Relaxed structures: HfSe2 on MoSeS

In the stack, the two sheets are strained by up to about 3% to share a cell.

The stack (Hf3Mo4S4Se10), relaxed in r2SCAN+rVV10:
21
Lattice="6.4896 0 0 -3.2448 5.6202 0 0 0 23.7416" pbc="T T F"
Se 0 1.873 7.001
Se 3.245 1.873 7.001
Se -1.623 4.684 7.001
Se 1.622 4.683 7.001
Mo -0.001 0 8.693
Mo 3.246 0 8.693
Mo -1.623 2.811 8.693
Mo 1.622 2.809 8.693
S -0.002 1.874 10.215
S 3.245 1.874 10.216
S -1.621 4.686 10.209
S 1.623 4.68 10.213
Se 4.637 0.172 13.626
Se 1.393 2.044 13.624
Se -1.853 3.914 13.628
Hf 0.31 0.17 15.183
Hf 3.555 2.044 15.184
Hf 0.31 3.917 15.183
Se 2.473 0.17 16.745
Se -0.771 2.043 16.745
Se 2.473 3.917 16.745
